Relaxed surfaces of BaB4 (I4/mmm)

Miller indices refer to the conventional cell with roughly a = 4.2 Å, c = 21.6 Å. A slab's termination, or an adsorbate's site, needn't be the most stable one. Unless it was free, the lattice is the bulk crystal's, which may come from another functional.

A (001) slab (12 B and 3 Ba atoms), relaxed in r2SCAN+rVV10:
15
Lattice="4.2501 0 0 0 4.2501 0 0 0 24.2232" pbc="T T F"
Ba 0 0 7.869
B 2.125 2.125 8.704
B 2.125 0.872 9.969
B 0.872 2.125 9.969
B 3.378 2.125 9.969
B 2.125 3.378 9.969
B 2.125 2.125 11.229
Ba 0 0 12.112
B 2.125 2.125 12.994
B 2.125 0.872 14.255
B 0.872 2.125 14.255
B 3.378 2.125 14.255
B 2.125 3.378 14.255
B 2.125 2.125 15.519
Ba 0 0 16.354

A (114) slab (48 B and 12 Ba atoms), relaxed in r2SCAN+rVV10:
60
Lattice="6.0105 0 0 3.0053 12.8346 0 0 0 25.878" pbc="T T F"
B 6.011 2.889 7.844
Ba 3.005 3.673 8.073
B 0.885 1.713 8.371
B 5.125 1.713 8.371
B 6.011 10.651 8.817
Ba 3.005 11.394 8.811
B 5.188 9.265 8.975
B 6.833 9.265 8.975
B 2.102 0.946 9.215
B 3.909 0.946 9.215
B 6.011 12.27 9.356
Ba 6.011 6.456 9.468
B 2.124 8.54 9.766
B 3.887 8.54 9.766
B 3.005 7.012 9.994
B 3.005 1.67 10.587
B 2.12 0.109 10.771
B 3.89 0.109 10.771
Ba 6.011 2.331 11.14
B 3.005 9.246 11.162
B 2.113 7.729 11.362
B 3.897 7.729 11.362
Ba 6.011 10.049 11.725
B 3.895 12.342 11.853
B 8.126 12.342 11.853
B 3.005 10.815 12
Ba 3.005 4.941 12.204
B 5.127 7.149 12.465
B 6.894 7.149 12.465
B 6.011 5.613 12.629
B 6.011 0.184 13.249
B 3.889 11.484 13.413
B 8.132 11.484 13.413
Ba 3.005 0.856 13.674
B 6.011 7.817 13.878
B 5.121 6.29 14.025
B 6.9 6.29 14.025
Ba 3.005 8.583 14.153
B 5.118 10.903 14.516
B 6.903 10.903 14.516
Ba 6.011 3.466 14.738
B 6.011 9.386 14.716
B 2.12 5.688 15.107
B 3.89 5.688 15.107
B 3.005 4.128 15.291
B 6.011 11.62 15.884
B 5.129 10.092 16.112
B 6.892 10.092 16.112
Ba 3.005 12.176 16.41
B 3.005 6.362 16.522
B 2.102 4.852 16.663
B 3.909 4.852 16.663
B 3.828 9.368 16.903
B 8.193 9.368 16.903
Ba 6.011 7.238 17.067
B 3.005 7.981 17.061
B 5.125 4.084 17.507
B 6.896 4.084 17.507
Ba 3.005 2.125 17.805
B 6.011 2.909 18.034

A (118) slab (60 B and 15 Ba atoms), relaxed in r2SCAN+rVV10:
75
Lattice="6.0105 0 0 3.0053 16.5259 0 0 0 26.0516" pbc="T T F"
Ba 6.011 5.837 7.801
Ba 6.011 13.492 8.435
B 3.005 6.152 8.539
B 5.184 8.607 8.618
B 6.837 8.607 8.618
B 2.119 7.594 9.017
B 3.892 7.594 9.017
B 6.011 9.95 9.021
B 3.005 14.131 9.31
Ba 3.005 3.233 9.49
Ba 3.005 10.457 9.572
B 2.113 6.124 10.05
B 3.898 6.124 10.05
B 6.011 3.699 10.195
B 6.011 11.064 10.351
B 3.869 13.36 10.399
B 8.152 13.36 10.399
B 3.005 7.537 10.574
B 5.125 5.136 10.736
B 6.896 5.136 10.736
Ba 6.011 0.631 11.09
B 5.099 12.432 11.061
B 6.922 12.432 11.061
Ba 6.011 8.009 11.416
B 0.885 3.68 11.73
B 5.125 3.68 11.73
B 3.005 1.3 11.933
B 5.122 10.883 11.897
B 6.9 10.883 11.897
B 3.005 8.495 12.059
B 6.011 5.109 12.273
B 2.118 2.72 12.447
B 3.892 2.72 12.447
B 6.011 12.224 12.546
B 2.118 9.908 12.582
B 3.892 9.908 12.582
Ba 6.011 15.022 12.645
Ba 3.005 5.596 13.026
Ba 3.005 12.695 13.407
B 2.118 1.283 13.47
B 3.892 1.283 13.47
B 3.005 15.493 13.505
B 2.118 8.472 13.604
B 3.892 8.472 13.604
B 6.011 6.083 13.779
B 3.005 2.696 13.992
B 3.005 9.892 14.118
B 0.889 0.308 14.154
B 5.122 0.308 14.154
B 5.125 7.511 14.322
B 6.896 7.511 14.322
Ba 6.011 3.183 14.636
Ba 6.011 10.56 14.961
B 3.917 15.285 14.991
B 8.104 15.285 14.991
B 5.125 6.055 15.315
B 6.896 6.055 15.315
B 3.005 3.654 15.478
B 6.011 0.128 15.701
B 5.147 14.357 15.653
B 6.874 14.357 15.653
B 6.011 7.492 15.856
B 2.113 5.068 16.002
B 3.898 5.068 16.002
Ba 3.005 0.735 16.48
Ba 3.005 7.959 16.562
B 6.011 13.586 16.742
B 6.011 1.242 17.031
B 2.119 3.597 17.034
B 3.892 3.597 17.034
B 0.826 2.584 17.434
B 5.184 2.584 17.434
B 3.005 5.04 17.513
Ba 3.005 14.226 17.616
Ba 6.011 5.354 18.251

A (116) slab (60 B and 15 Ba atoms), relaxed in r2SCAN+rVV10:
75
Lattice="6.0105 0 0 0 14.4874 0 0 0 26.49" pbc="T T F"
Ba 3.005 0.27 8.106
B 2.186 3.079 8.199
B 3.825 3.079 8.199
B 3.005 4.47 8.297
B 0 9.604 8.26
Ba 0 5.199 8.429
B 0.876 8.346 8.598
B 5.134 8.346 8.598
Ba 3.005 10.269 8.554
B 0 0.725 8.801
B 0.883 2.236 8.848
B 5.127 2.236 8.848
B 3.005 5.944 9.137
B 2.1 7.447 9.295
B 3.911 7.447 9.295
B 0.894 1.115 10.259
B 5.117 1.115 10.259
B 0 2.633 10.358
Ba 0 12.667 10.462
B 2.121 6.327 10.655
B 3.889 6.327 10.655
B 3.005 7.899 10.775
Ba 3.005 3.318 11.038
B 3.005 13.264 11.03
B 2.119 0.319 11.182
B 3.891 0.319 11.182
Ba 0 8.418 11.413
B 0 4.006 11.477
B 0.889 5.53 11.606
B 5.121 5.53 11.606
B 2.115 13.664 12.532
B 3.895 13.664 12.532
B 3.005 0.712 12.669
Ba 3.005 10.755 12.865
B 0.883 4.399 12.984
B 5.128 4.399 12.984
B 0 5.938 13.102
Ba 0 1.396 13.245
B 0 11.341 13.389
B 0.883 12.88 13.506
B 5.128 12.88 13.506
Ba 3.005 6.524 13.625
B 3.005 2.08 13.821
B 2.115 3.614 13.958
B 3.895 3.614 13.958
B 0.889 11.749 14.884
B 5.121 11.749 14.884
B 0 13.273 15.013
Ba 0 8.861 15.077
B 2.119 2.472 15.308
B 3.891 2.472 15.308
B 3.005 4.015 15.46
Ba 3.005 13.961 15.452
B 3.005 9.38 15.715
B 2.121 10.952 15.836
B 3.889 10.952 15.836
Ba 0 4.612 16.028
B 0 0.158 16.132
B 0.894 1.676 16.231
B 5.117 1.676 16.231
B 2.1 9.831 17.195
B 3.911 9.831 17.195
B 3.005 11.335 17.353
B 0.883 0.556 17.642
B 5.127 0.556 17.642
B 0 2.066 17.689
Ba 3.005 7.009 17.936
B 0.876 8.932 17.892
B 5.134 8.932 17.892
Ba 0 12.079 18.061
B 0 7.675 18.23
B 3.005 12.808 18.193
B 2.186 14.2 18.291
B 3.825 14.2 18.291
Ba 3.005 2.522 18.384

A (215) slab (72 B and 18 Ba atoms), relaxed in r2SCAN+rVV10 with the first 33 atoms held:
90
Lattice="9.5035 0 0 -4.7517 12.2955 0 0 0 26.1927" pbc="T T F"
Ba -3.801 10.982 11.281
Ba 6.652 3.305 11.406
Ba 2.851 7.924 11.531
B -0.95 12.084 11.849
B 2.683 1.179 11.873
B 0 4.485 11.942
B -1.119 5.864 11.971
B 8.944 1.265 12.078
B 5.143 5.95 12.176
B 4.361 1.396 12.389
B 0.559 6.08 12.487
B 1.119 1.482 12.594
B 0 2.86 12.623
B 6.821 6.166 12.692
B 5.702 7.557 12.716
Ba 1.901 11.717 13.034
Ba 2.851 4.04 13.159
Ba -0.95 8.659 13.284
B 0 0.523 13.602
B 8.385 1.914 13.626
B 5.702 5.22 13.695
B 4.583 6.598 13.724
B 5.143 2 13.831
B 1.341 6.684 13.929
B 0.559 2.13 14.142
B 6.262 6.815 14.24
B 6.821 2.216 14.347
B 5.702 3.595 14.376
B 3.02 6.901 14.445
B 1.901 8.292 14.469
Ba 2.851 0.156 14.787
Ba -0.95 4.775 14.912
Ba 4.752 9.393 15.038
Ba 4.841 1.947 7.862
B -2.734 11.255 7.897
Ba 1.124 6.15 7.993
B -4.052 11.828 8.417
B 7.551 3.049 8.614
B 6.494 4.312 8.678
B 3.203 4.433 8.708
B 2.296 12.088 8.672
B 7.636 1.389 9.038
B -2.245 12.169 9.006
B -1.444 4.52 9.109
B 3.967 12.256 9.084
B 4.892 4.693 9.153
B 3.752 6.034 9.256
Ba 0.122 10.32 9.438
Ba 0.915 2.585 9.575
Ba 6.568 7.099 9.645
B 6.483 0.487 10.149
B 2.841 11.338 10.141
B 3.805 3.733 10.21
B 3.249 0.556 10.332
B 2.679 5.086 10.274
B -0.545 5.23 10.399
B 8.16 0.669 10.613
B 4.933 0.76 10.848
B 4.358 5.324 10.754
B 3.814 2.127 10.873
B 0.007 6.816 10.941
B 1.129 5.411 10.961
B 5.69 1.248 15.362
B 4.567 2.65 15.351
B 1.897 5.951 15.458
B 0.785 7.301 15.475
B 1.354 2.763 15.572
B -2.459 7.42 15.754
B 6.228 2.827 15.919
B 3.018 2.947 16.021
B 2.445 7.52 15.997
B 1.889 4.357 16.114
B -0.745 7.558 16.179
B -1.953 9.09 16.156
Ba 8.644 0.942 16.692
Ba 4.7 5.482 16.789
Ba 0.853 10.017 16.835
B 1.924 1.98 17.056
B 0.775 3.399 17.169
B 7.097 3.485 17.242
B 6.37 8.101 17.234
B -1.963 6.587 17.29
B 3.177 8.276 17.287
B 2.426 3.537 17.539
B -1.526 8.16 17.463
B -0.835 3.712 17.603
B 7.578 4.966 17.674
B 4.922 8.62 17.858
B 3.656 9.372 18.232
Ba 4.631 1.867 18.273

A (217) slab (84 B and 21 Ba atoms), relaxed in r2SCAN+rVV10 with the first 40 atoms held:
105
Lattice="9.5035 0 0 0.9503 13.1475 0 0 0 27.0572" pbc="T T F"
B 5.702 6.53 11.553
B 1.341 8.013 11.589
Ba 6.652 0.695 11.67
B 8.385 3.245 11.925
B 6.262 8.183 11.88
B 1.901 9.678 11.91
B 9.503 1.863 12.087
B 5.143 3.357 12.117
B 3.02 8.296 12.072
Ba 4.752 10.846 12.327
B 0.559 3.528 12.408
B 5.702 5.011 12.444
B 6.821 3.64 12.6
Ba 8.553 6.251 12.818
B 0.782 8.862 13.037
B 1.901 7.492 13.192
B 7.043 8.975 13.229
Ba 2.851 1.657 13.31
B 2.46 9.145 13.52
B 7.603 10.64 13.549
B 4.583 4.206 13.565
B 5.702 2.825 13.727
B 8.722 9.258 13.711
B 1.341 4.319 13.756
B 6.262 4.49 14.047
Ba 0.95 11.807 13.966
B 1.901 5.972 14.084
B 3.02 4.602 14.239
Ba 4.752 7.213 14.458
B 6.484 9.824 14.677
B 7.603 8.453 14.832
Ba 8.553 2.619 14.949
B 3.242 9.936 14.868
B 0.782 5.168 15.204
B 8.162 10.107 15.159
B 3.801 11.601 15.189
B 1.901 3.786 15.366
B 7.043 5.281 15.396
B 4.92 10.219 15.351
Ba 6.652 12.769 15.606
Ba 1.081 3.423 7.881
Ba 5.811 12.193 8.135
B 2.693 5.865 8.386
B 8.956 6.09 8.353
B 3.727 4.622 8.528
B 7.642 0.182 8.596
B 1.134 6.325 8.74
B 9.486 7.582 8.678
B 6.489 1.246 8.84
B 4.23 6.129 8.845
B 3.253 1.37 8.864
Ba 2.914 8.726 8.97
B 3.805 3.032 9.106
B 8.146 1.504 9.286
B 4.954 1.723 9.322
Ba 6.616 4.39 9.396
B 8.345 6.916 9.767
B 5.156 7.063 9.929
Ba 1.935 12.941 9.95
B 9.521 5.575 9.977
B 2.701 2.253 10.294
B 0.566 7.15 10.302
B 5.686 8.714 10.277
B 6.814 7.334 10.431
B 3.845 0.856 10.45
B 8.946 2.411 10.46
Ba 8.524 9.82 10.589
B 4.359 2.543 10.775
B 9.509 4.03 10.796
B 1.14 2.663 10.966
Ba 2.85 5.261 11.305
B 4.578 7.895 11.405
B 2.452 5.45 15.682
B 7.594 6.922 15.73
B 8.724 5.567 15.876
Ba 0.961 8.217 16.003
B 2.67 10.799 16.316
B 3.793 9.44 16.489
B 8.958 10.917 16.495
Ba 4.759 3.563 16.732
B 6.47 6.089 16.838
B 4.356 11.056 16.81
B 9.442 12.588 16.797
B 7.612 4.733 16.986
B 3.236 6.314 17.013
B 1.113 11.191 16.984
B 3.767 7.935 17.31
B 8.116 6.372 17.361
Ba 1.833 0.42 17.49
B 4.933 6.454 17.463
Ba 6.624 9.077 17.882
B 8.33 11.708 17.948
B 5.165 11.973 17.961
B 9.558 10.403 18.196
Ba 0.876 4.677 18.351
B 9.996 12.051 18.376
B 6.833 12.204 18.415
B 2.573 7.128 18.483
B 8.968 7.322 18.491
B 4.754 0.119 18.647
B 3.688 5.579 18.586
B 4.165 7.12 18.74
B 9.453 8.811 18.709
B 1.024 7.533 18.842
Ba 7.479 1.216 19.192
